Crystal record: Cu6SbVTe8 (P-4m2)

This crystal was derived from Cu6TaVTe8 (P-4m2; itself a constructed crystal) by replacing Ta by Sb.

How was it computed?
Structure relaxed by r2SCAN in the program VASP. Relaxed separately: PBEsol (GPAW) and the machine-learned potential MACE-MPA-0.

Computing times, on virtual CPUs of a shared Intel Xeon server
Method | k-points | One run
r2SCAN (VASP) | 4×4×6 | not given
r2SCAN (GPAW) | 4×4×6 | 6.4 min on 8 CPUs
PBEsol (GPAW) | 4×4×6 | 3.3 min on 8 CPUs
HSE06 (VASP) | 2×2×3 | not given
sX-LDA (VASP) | 2×2×3 | not given
MACE-MPA-0 | n/a | under 1 s on 1 CPU
One run is the wall time to compute the 16-atom cell from scratch, at fixed geometry with those k-points, plus any analysis of its bands, orbitals and charges, which differs between methods.

The density of states is a broadened average over interpolated bands, and can be 20% or more from the value at the Fermi level itself.

Where are the atoms?
Tetragonal, P-4m2 (No. 115), with a = 8.316 Å, c = 5.872 Å
V 1d (0, 0, 1/2)
Cu 1a (0, 0, 0), 1b (1/2, 1/2, 0), 4i (0.254, 0.254, 1/2)
Te 4j (0, 0.251, 0.251), 4k (1/2, 0.211, 0.220)
Sb 1c (1/2, 1/2, 1/2)

What is known of its stability?
At 0 K, MACE-MPA-0 finds a vibration that is very soft or unstable.

What does the calculation predict?
Property | Method and value
Formation energy (eV/atom) | r2SCAN gives −0.129, PBEsol gives −0.075, MACE-MPA-0 gives −0.105
Volume per atom (Å³) | r2SCAN gives 25.38, PBEsol gives 23.89, MACE-MPA-0 gives 25.85
Density of states within 0.4 eV of E_F (states/eV per atom) | r2SCAN gives 0.43, PBEsol gives 0.40

It has no band gap in r2SCAN, and the states at the Fermi level are mainly Te p and Cu d.